Relaxed surfaces of YHf3BN3 (Pm-3m)

Miller indices refer to the conventional cell with roughly a = 4.7 Å. A slab's termination, or an adsorbate's site, needn't be the most stable one. Unless it was free, the lattice is the bulk crystal's, which may come from another functional.

A (100) slab (2 B, 6 Hf, 6 N and 2 Y atoms), relaxed in RPBE with the first 8 atoms held:
16
Lattice="4.7228 0 0 0 4.7228 0 0 0 22.3843" pbc="T T F"
Y 0 0 6.359
N 2.361 0 6.437
N 0 2.361 6.437
Hf 2.361 2.361 6.541
N 0 0 8.761
Hf 2.361 0 8.761
Hf 0 2.361 8.761
B 2.361 2.361 8.761
Y 0 0 11.104
Hf 2.361 2.361 11.124
N 2.361 0 11.164
N 0 2.361 11.164
Hf 2.361 0 13.367
Hf 0 2.361 13.367
N 0 0 13.466
B 2.361 2.361 13.569

A (100) slab with H added as an adsorbate (4 B, 1 H, 12 Hf, 12 N and 4 Y atoms), relaxed in RPBE with the first 16 atoms held:
33
Lattice="4.7228 4.7228 0 -4.7228 4.7228 0 0 0 22.3843" pbc="T T F"
Y 0 0 6.359
N 0 2.361 6.437
N -2.361 4.723 6.437
Y 0 4.723 6.359
N 2.361 4.723 6.437
N 0 7.084 6.437
Hf -2.361 2.361 6.541
Hf 2.361 2.361 6.541
N 0 0 8.761
B -2.361 2.361 8.761
Hf 0 2.361 8.761
B 2.361 2.361 8.761
Hf -2.361 4.723 8.761
N 0 4.723 8.761
Hf 2.361 4.723 8.761
Hf 0 7.084 8.761
Y 0.001 0.001 11.095
Hf 2.354 2.354 11.13
Y 0.003 4.726 11.093
Hf 2.36 7.082 11.115
N 0.003 2.366 11.172
N -2.357 4.726 11.172
N 2.365 4.718 11.173
N -0.005 7.088 11.173
Hf -0.014 2.37 13.354
Hf -2.353 4.709 13.354
N 4.713 4.713 13.449
Hf 2.369 4.754 13.356
Hf 0.031 7.092 13.356
N 0.01 4.733 13.456
B -2.346 2.377 13.572
B 2.372 2.372 13.641
H 1.781 1.781 14.604

A (100) slab with H added as an adsorbate (4 B, 1 H, 12 Hf, 12 N and 4 Y atoms), relaxed in RPBE with the first 16 atoms held:
33
Lattice="4.7228 4.7228 0 -4.7228 4.7228 0 0 0 22.3843" pbc="T T F"
Y 0 0 6.359
N 0 2.361 6.437
N -2.361 4.723 6.437
Y 0 4.723 6.359
N 2.361 4.723 6.437
N 0 7.084 6.437
Hf -2.361 2.361 6.541
Hf 2.361 2.361 6.541
N 0 0 8.761
B -2.361 2.361 8.761
Hf 0 2.361 8.761
B 2.361 2.361 8.761
Hf -2.361 4.723 8.761
N 0 4.723 8.761
Hf 2.361 4.723 8.761
Hf 0 7.084 8.761
Hf 2.353 2.361 11.135
Y -4.721 4.722 11.093
Y 0.002 4.724 11.093
Hf 2.356 7.084 11.113
N 0.005 2.361 11.168
N -2.356 4.726 11.176
N 2.367 4.72 11.176
N -0.005 7.084 11.175
Hf -0.009 2.361 13.347
Hf -2.352 4.69 13.352
Hf 2.371 4.756 13.352
Hf 0.028 7.084 13.357
N -4.711 4.715 13.458
N 0.012 4.731 13.458
B -2.343 2.361 13.571
B -2.35 7.084 13.628
H 1.703 2.361 14.702

A (100) slab with H added as an adsorbate (4 B, 1 H, 12 Hf, 12 N and 4 Y atoms), relaxed in RPBE with the first 16 atoms held:
33
Lattice="4.7228 4.7228 0 -4.7228 4.7228 0 0 0 22.3843" pbc="T T F"
Y 0 0 6.359
N 0 2.361 6.437
N -2.361 4.723 6.437
Y 0 4.723 6.359
N 2.361 4.723 6.437
N 0 7.084 6.437
Hf -2.361 2.361 6.541
Hf 2.361 2.361 6.541
N 0 0 8.761
B -2.361 2.361 8.761
Hf 0 2.361 8.761
B 2.361 2.361 8.761
Hf -2.361 4.723 8.761
N 0 4.723 8.761
Hf 2.361 4.723 8.761
Hf 0 7.084 8.761
Y 0 0 11.092
Hf -2.361 2.361 11.113
Hf 2.361 2.361 11.142
Y 0 4.723 11.092
N 0.003 2.361 11.18
N -2.361 4.726 11.18
N 2.361 4.72 11.18
N -0.003 7.084 11.18
Hf -0.028 2.361 13.348
Hf -2.361 4.695 13.348
Hf 2.361 4.751 13.348
Hf 0.028 7.084 13.348
N 0 0 13.47
N 0 4.723 13.47
B -2.361 2.361 13.571
B 2.361 2.361 13.577
H 2.361 2.361 14.827

A (100) slab with S added as an adsorbate (4 B, 12 Hf, 12 N, 1 S and 4 Y atoms), relaxed in RPBE with the first 16 atoms held:
33
Lattice="4.7228 4.7228 0 -4.7228 4.7228 0 0 0 22.3843" pbc="T T F"
Y 0 0 6.359
N 0 2.361 6.437
N -2.361 4.723 6.437
Y 0 4.723 6.359
N 2.361 4.723 6.437
N 0 7.084 6.437
Hf -2.361 2.361 6.541
Hf 2.361 2.361 6.541
N 0 0 8.761
B -2.361 2.361 8.761
Hf 0 2.361 8.761
B 2.361 2.361 8.761
Hf -2.361 4.723 8.761
N 0 4.723 8.761
Hf 2.361 4.723 8.761
Hf 0 7.084 8.761
Y -4.717 4.717 11.104
Y 0 4.722 11.105
Hf -2.344 7.067 11.113
Hf -2.388 2.388 11.161
N -0.003 2.358 11.172
N -2.354 4.725 11.167
N 2.365 4.726 11.172
N -0.002 7.077 11.167
Hf 0.04 2.349 13.343
Hf 2.374 4.683 13.343
N -0.054 0.054 13.439
Hf -2.355 4.736 13.423
Hf -0.013 7.078 13.423
B -2.344 2.344 13.491
N -0.001 4.723 13.474
B -2.35 7.073 13.546
S -2.821 2.821 15.257

A (100) slab with S added as an adsorbate (4 B, 12 Hf, 12 N, 1 S and 4 Y atoms), relaxed in RPBE with the first 16 atoms held:
33
Lattice="4.7228 4.7228 0 -4.7228 4.7228 0 0 0 22.3843" pbc="T T F"
Y 0 0 6.359
N 0 2.361 6.437
N -2.361 4.723 6.437
Y 0 4.723 6.359
N 2.361 4.723 6.437
N 0 7.084 6.437
Hf -2.361 2.361 6.541
Hf 2.361 2.361 6.541
N 0 0 8.761
B -2.361 2.361 8.761
Hf 0 2.361 8.761
B 2.361 2.361 8.761
Hf -2.361 4.723 8.761
N 0 4.723 8.761
Hf 2.361 4.723 8.761
Hf 0 7.084 8.761
Y 0 0.003 11.106
Hf -2.346 2.361 11.114
Y 0 4.72 11.106
N -0.005 2.361 11.164
Hf 2.333 2.361 11.159
N -2.359 4.721 11.182
N 2.364 4.725 11.182
N -0.001 7.084 11.172
Hf 0.041 7.084 13.341
Hf -0.017 2.361 13.42
Hf -2.361 4.703 13.39
Hf 2.362 4.742 13.39
B -2.341 7.084 13.442
B -2.35 2.361 13.542
N -0.017 4.75 13.468
N -0.017 9.419 13.468
S 1.919 2.361 15.259

A (100) slab with S added as an adsorbate (4 B, 12 Hf, 12 N, 1 S and 4 Y atoms), relaxed in RPBE with the first 16 atoms held:
33
Lattice="4.7228 4.7228 0 -4.7228 4.7228 0 0 0 22.3843" pbc="T T F"
Y 0 0 6.359
N 0 2.361 6.437
N -2.361 4.723 6.437
Y 0 4.723 6.359
N 2.361 4.723 6.437
N 0 7.084 6.437
Hf -2.361 2.361 6.541
Hf 2.361 2.361 6.541
N 0 0 8.761
B -2.361 2.361 8.761
Hf 0 2.361 8.761
B 2.361 2.361 8.761
Hf -2.361 4.723 8.761
N 0 4.723 8.761
Hf 2.361 4.723 8.761
Hf 0 7.084 8.761
Y 0 0 11.107
Hf -2.361 2.361 11.114
Y 0 4.723 11.107
N -0.004 2.361 11.182
Hf 2.361 2.361 11.155
N -2.361 4.719 11.182
N 2.361 4.727 11.182
N 0.004 7.084 11.182
Hf -0.022 2.361 13.387
B 2.361 2.361 13.394
Hf -2.361 4.701 13.387
Hf 2.361 4.744 13.387
Hf 0.022 7.084 13.387
N 0 0 13.483
B -2.361 2.361 13.535
N 0 4.723 13.483
S 2.361 2.361 15.249
